Relaxed surfaces of TaScHo2O7 (Imma)

Miller indices refer to the conventional cell with roughly a = 7.3 Å, b = 7.3 Å, c = 10.3 Å. A slab's termination, or an adsorbate's site, needn't be the most stable one. Unless it was free, the lattice is the bulk crystal's, which may come from another functional.

A (011) slab (16 Ho, 56 O, 8 Sc and 8 Ta atoms), relaxed in r2SCAN with the first 38 atoms held:
88
Lattice="7.2847 0 0 -0.142 12.5345 0 0 0 27.3243" pbc="T T F"
Ta 1.879 3.08 11.752
Sc 5.522 3.08 11.752
Sc 0.023 6.214 11.752
Ho 3.665 6.214 11.752
Sc 1.808 9.348 11.752
Ta 5.451 9.348 11.752
Ho -0.048 12.481 11.752
Sc 3.594 12.481 11.752
O 0.134 2.387 12.338
O 1.586 4.935 12.338
O 3.706 8.654 12.338
O 5.158 11.202 12.338
O 5.675 5.068 12.361
O 1.962 11.336 12.361
O 2.311 2.834 13.662
O 5.882 9.102 13.662
O 3.828 0.282 13.826
O 5.28 2.83 13.826
O 0.114 6.549 13.826
O 1.566 9.098 13.826
O 3.656 6.219 14.026
O -0.058 12.486 14.026
Ho 0.101 2.018 14.748
Ta 3.743 2.018 14.748
Ho 1.887 5.152 14.748
Ho 5.529 5.152 14.748
Ta 0.03 8.285 14.748
Ho 3.672 8.285 14.748
Ho 1.816 11.419 14.748
Ho 5.458 11.419 14.748
O 0.118 4.084 15.47
O 3.689 10.351 15.47
O 2.207 1.206 15.669
O 3.659 3.754 15.669
O 5.779 7.473 15.669
O -0.054 10.021 15.669
O 5.176 1.202 15.833
O 1.463 7.469 15.833
O 1.986 11.298 7.74
O 1.672 4.932 7.761
O 3.673 8.575 7.846
O 0.181 2.248 7.898
O 5.187 11.276 7.872
O 3.665 1.998 8.23
O -0.042 8.335 8.207
Ta 3.575 10.408 8.476
Ta 0.234 4.017 8.611
Ho 1.987 0.779 8.77
Ho 0.135 10.375 8.826
Ho 5.47 0.899 8.889
Ho 1.763 7.305 8.908
Ho 3.566 4.009 8.962
Ho 5.408 7.542 8.983
O 5.729 3.547 9.432
O 7.136 5.831 9.487
O 3.723 6.166 9.524
O -0.028 12.445 9.588
O 2.105 9.56 9.696
O 3.535 12.052 9.72
O 1.467 3.451 9.884
O 4.918 9.572 9.894
O 5.355 1.148 11.111
O 2.194 1.256 11.132
O 1.638 7.325 11.139
O 3.643 3.742 11.198
O 5.767 7.478 11.221
O -0.076 9.992 11.175
O 5.587 11.591 16.927
O 0.057 1.854 16.961
O 1.978 5.286 17.021
O 5.487 5.213 17.123
O 1.653 11.533 17.084
Ho 0.113 3.972 17.624
Sc 1.781 0.988 17.736
Sc 3.697 4.123 17.669
Ho 3.662 10.641 17.679
Sc 7.157 10.59 17.669
Ta 5.674 0.945 17.81
Ta 1.826 7.165 17.787
Sc 5.565 7.19 17.812
O 1.926 9.038 18.03
O 5.557 9.2 18.082
O 3.905 0.269 18.332
O 5.3 2.767 18.325
O 2.15 2.939 18.266
O 3.594 6.808 18.392
O 0.198 6.672 18.572
O 7.11 0.079 18.761

A (110) slab (16 Ho, 56 O, 8 Sc and 8 Ta atoms), relaxed in r2SCAN with the first 30 atoms held:
88
Lattice="10.2915 0 0 0 10.3128 0 0 0 25.6504" pbc="T T F"
Sc 2.573 0.166 11.536
Ho 7.719 0.166 11.536
Ho 0 2.745 11.536
Ta 5.146 2.745 11.536
Ho 2.573 5.323 11.536
Sc 7.719 5.323 11.536
Ta 0 7.901 11.536
Ho 5.146 7.901 11.536
O 3.851 1.571 12.44
O 8.997 6.728 12.44
O 6.441 1.866 12.729
O 1.295 7.023 12.729
O 1.333 4.061 12.825
O 4.437 4.061 12.825
O 8.765 4.061 12.825
O 3.619 9.218 12.825
O 6.478 9.218 12.825
O 9.583 9.218 12.825
O 1.295 1.1 12.922
O 6.441 6.257 12.922
O 8.997 1.395 13.21
O 3.851 6.551 13.21
Ta 0 0.222 14.114
Ho 5.146 0.222 14.114
Ho 2.573 2.8 14.114
Sc 7.719 2.8 14.114
Ho 0 5.378 14.114
Ta 5.146 5.378 14.114
Sc 2.573 7.956 14.114
Ho 7.719 7.956 14.114
O 1.161 5.861 7.702
O 9.628 3.389 7.921
O 3.813 4.249 7.895
O 0.977 9.091 7.899
O 6.602 1.426 7.955
O 3.748 1.206 8.271
O 8.602 6.146 8.286
O 6.231 8.99 8.351
Ta 10.131 5.016 8.715
Ho 1.958 7.517 8.726
Ta 5.294 0.332 8.793
Sc 2.718 2.963 8.827
Sc 7.703 7.767 8.94
Ho 7.842 2.789 9.036
Ho 0.223 0.094 9.246
Ho 5.009 5.209 9.224
O 1.303 4.183 9.94
O 0.422 6.683 10.126
O 1.572 1.476 10.18
O 3.687 6.618 10.159
O 6.604 6.761 10.239
O 8.947 1.438 10.254
O 9.005 4.327 10.301
O 8.857 8.886 10.267
O 4.349 9.603 10.267
O 5.983 1.3 10.395
O 3.828 3.656 10.413
O 6.385 3.97 10.54
O 1.286 9.118 10.733
O 6.432 4.162 14.918
O 1.239 9.31 15.111
O 8.974 9.624 15.238
O 0.837 1.667 15.256
O 3.859 8.952 15.349
O 3.801 1.528 15.397
O 9.495 3.677 15.383
O 3.711 4.393 15.383
O 1.459 6.518 15.411
O 6.718 1.491 15.47
O 5.568 6.596 15.525
O 8.833 6.662 15.492
O 6.449 9.097 15.711
Ho 5.368 2.872 16.405
Ho 10.155 8.071 16.427
Ho 2.696 0.177 16.615
Sc 2.558 5.512 16.71
Sc 7.864 0.004 16.823
Ta 0.149 2.634 16.858
Ho 7.104 5.762 16.924
Ta 4.985 8.263 16.935
O 1.085 4.289 17.299
O 8.894 1.76 17.379
O 3.457 7.133 17.364
O 1.456 1.541 17.695
O 4.482 9.89 17.73
O 6.123 4.188 17.752
O 8.959 9.03 17.756
O 6.307 7.418 17.949

A (011) slab (8 Ho, 28 O, 4 Sc and 4 Ta atoms), relaxed in r2SCAN with the first 18 atoms held:
44
Lattice="7.2134 0 0 -3.6067 6.3292 0 0 0 26.0233" pbc="T T F"
Ho 0 2.253 11.275
Ta 3.607 2.253 11.275
Ho -1.803 5.418 11.275
Ho 1.803 5.418 11.275
O 0 4.41 11.998
O 2.14 1.321 12.197
O 5.073 1.321 12.197
O 3.607 3.902 12.361
O 0 2.085 13.662
O -2.14 5.572 13.685
O 2.14 5.572 13.685
Sc 1.803 1.234 14.272
Sc 5.41 1.234 14.272
Ho 0 4.399 14.272
Ta 3.607 4.399 14.272
O 3.607 0.383 14.881
O 2.14 3.226 14.858
O 5.073 3.226 14.858
O 2.171 1.254 7.565
O 5.042 1.254 7.565
O 3.607 4.093 7.649
Ho 0 0.067 8.176
Ta 3.607 0.207 8.303
Sc 1.856 3.231 8.264
Sc 5.358 3.231 8.264
O -1.396 5.204 8.531
O 1.396 5.204 8.531
O 0 2.415 8.581
O 3.607 0.53 10.154
O 0 0.077 10.341
O 2.124 3.155 10.255
O 5.089 3.155 10.255
O 3.607 5.162 15.949
O 1.434 1.112 16.255
O 5.779 1.112 16.255
O 0 4.337 16.389
Ho 3.607 0.188 17.092
Ho -1.731 3.192 17.229
Ho 1.731 3.192 17.229
Ta 0 0.204 17.489
O 3.607 2.29 17.748
O -2.068 5.528 18.069
O 2.068 5.528 18.069
O 0 2.038 18.237

A (101) slab (16 Ho, 56 O, 8 Sc and 8 Ta atoms), relaxed in r2SCAN with the first 38 atoms held:
88
Lattice="7.3703 0 0 0 12.5678 0 0 0 27.1539" pbc="T T F"
Ta 0 2.144 11.633
Ta 3.685 2.144 11.633
Ho 1.843 5.286 11.633
Sc 5.528 5.286 11.633
Ta 0 8.428 11.633
Ta 3.685 8.428 11.633
Sc 1.843 11.57 11.633
Ho 5.528 11.57 11.633
O 1.843 2.724 12.039
O 5.528 9.008 12.039
O 0.206 0.242 12.091
O 3.479 0.242 12.091
O 3.891 6.526 12.091
O 7.164 6.526 12.091
O 3.891 2.362 13.577
O 7.164 2.362 13.577
O 0.206 8.646 13.577
O 3.479 8.646 13.577
O 5.528 5.108 13.71
O 1.843 11.391 13.71
O 1.843 5.266 13.822
O 5.528 11.55 13.822
Ho 0 0.074 14.586
Ho 3.685 0.074 14.586
Ho 1.843 3.216 14.586
Sc 5.528 3.216 14.586
Ho 0 6.357 14.586
Ho 3.685 6.357 14.586
Sc 1.843 9.499 14.586
Ho 5.528 9.499 14.586
O 1.843 1.165 15.351
O 5.528 7.449 15.351
O 5.528 1.323 15.462
O 1.843 7.607 15.462
O 3.891 4.069 15.596
O 7.164 4.069 15.596
O 0.206 10.353 15.596
O 3.479 10.353 15.596
O 0.016 0.146 7.753
O 7.354 6.43 7.753
O 1.803 3.119 7.911
O 5.567 9.403 7.911
O 5.557 3.181 8.085
O 1.813 9.465 8.085
Sc 1.643 1.148 8.508
Sc 5.727 7.432 8.508
Ho 7.345 4.394 8.637
Ho 0.025 10.678 8.637
Ho 5.789 1.186 8.815
Ho 1.582 7.47 8.815
Ho 3.653 3.958 8.876
Ho 3.717 10.242 8.876
O 1.972 5.402 9.501
O 5.355 5.621 9.483
O 5.399 11.686 9.501
O 2.015 11.905 9.483
O 3.455 1.846 9.669
O 3.916 8.13 9.669
O 0.286 1.851 9.753
O 7.084 8.135 9.753
O 7.143 4.051 11.101
O 0.228 10.335 11.101
O 5.538 1.612 11.229
O 3.921 4.021 11.187
O 1.832 7.896 11.229
O 3.45 10.305 11.187
O 1.842 3.309 16.793
O 5.528 9.593 16.793
O 3.757 0.01 16.977
O 7.298 0.009 16.977
O 0.073 6.293 16.977
O 3.613 6.293 16.977
Ho 1.842 1.117 17.445
Sc 5.527 1.051 17.45
Sc 1.843 7.335 17.45
Ho 5.528 7.401 17.445
Ta 0.125 4.275 17.479
Ta 3.563 4.276 17.479
Ta 3.808 10.559 17.479
Ta 7.246 10.559 17.479
O 5.527 4.79 17.923
O 1.843 11.074 17.923
O 3.965 2.509 18.084
O 7.092 2.51 18.085
O 0.279 8.793 18.085
O 3.405 8.793 18.084
O 1.843 5.031 18.398
O 5.527 11.315 18.398

A (031) slab (20 Ho, 70 O, 10 Sc and 10 Ta atoms), relaxed in r2SCAN with the first 42 atoms held:
110
Lattice="7.2134 0 0 -3.6067 15.8711 0 0 0 27.0275" pbc="T T F"
O 3.607 0.655 11.444
Ho 0 7.572 11.687
Ta 3.607 7.572 11.687
Sc -1.803 15.508 11.687
Sc 1.803 15.508 11.687
O 3.607 14.49 11.93
O 2.14 6.361 12.189
O 5.073 6.361 12.189
O 0 12.316 12.449
O 3.607 11.709 12.594
O 1.466 3.874 12.782
O 5.747 3.874 12.782
Ta 0 2.567 12.882
Ho 3.607 2.567 12.882
Ho -1.803 10.503 12.882
Ho 1.803 10.503 12.882
O 1.466 1.26 12.982
O 5.747 1.26 12.982
O 0 9.296 13.17
O 3.607 8.689 13.315
O -1.466 14.644 13.576
O 1.466 14.644 13.576
O 0 6.515 13.834
Sc 1.803 5.497 14.077
Sc 5.41 5.497 14.077
Ta 0 13.433 14.077
Ho 3.607 13.433 14.077
O 3.607 4.479 14.32
O -1.466 12.221 14.578
O 1.466 12.221 14.578
O 0 2.306 14.839
O 3.607 1.699 14.984
O -2.14 9.735 15.172
O 2.14 9.735 15.172
Ho 1.803 0.492 15.272
Ho 5.41 0.492 15.272
Ho 0 8.428 15.272
Ta 3.607 8.428 15.272
O 2.14 7.12 15.372
O 5.073 7.12 15.372
O 3.607 15.157 15.56
O 0 14.55 15.705
O 0 0.367 7.653
O 2.186 8.087 7.984
O 5.028 8.087 7.984
O 0 15.861 8.023
O 2.037 5.54 8.187
O 5.176 5.54 8.187
Ta 3.607 6.675 8.186
Ho 0 6.907 8.285
O 0 12.913 8.418
Ho -1.845 14.767 8.41
Ho 1.845 14.767 8.41
O 3.607 13.515 8.539
O 1.586 2.801 8.787
O 5.628 2.801 8.787
Ta 0 1.695 8.998
O 3.607 10.523 9.199
Ho 3.607 1.61 9.425
Sc -1.89 9.599 9.365
Sc 1.89 9.599 9.365
O 0 8.656 9.54
O 1.398 0.5 9.887
O 5.816 0.5 9.886
O 3.607 6.549 10.036
O 0 5.895 10.187
Ta 0 12.562 10.245
Ho 1.72 4.437 10.278
Ho 5.494 4.437 10.278
Ho 3.607 12.511 10.416
O -1.434 13.888 10.453
O 1.434 13.888 10.453
O -1.456 11.254 10.559
O 1.455 11.254 10.559
O 3.607 3.477 10.828
O 0 2.878 10.872
O 2.116 8.789 11.221
O 5.097 8.789 11.221
O 1.468 4.54 15.951
O 5.745 4.54 15.951
Ho 3.606 3.592 16.263
O 3.607 12.352 16.305
Sc -1.814 11.339 16.522
Sc 1.814 11.34 16.522
Ta 0 3.521 16.692
O 0 10.365 16.732
O 3.607 7.956 17.234
O 0 7.617 17.309
O -1.757 15.511 17.324
O 1.757 15.511 17.324
O 1.543 2.316 17.363
O 5.671 2.316 17.363
Ho 3.607 14.151 17.477
Ho 1.804 6.297 17.594
Ho 5.409 6.297 17.594
Ta 0 14.347 17.647
O 3.607 5.127 17.804
O -1.374 13.062 17.8
O 1.374 13.063 17.8
O 0 4.839 18.092
O -2.202 10.234 18.319
O 2.202 10.235 18.319
Ho 0.002 9.288 18.591
Sc 1.748 0.895 18.742
Sc 5.465 0.895 18.742
Ta 3.607 8.907 18.826
O 0 15.834 19.134
O 0 0.221 19.306
O 5.161 7.849 19.348
O 2.05 7.852 19.347
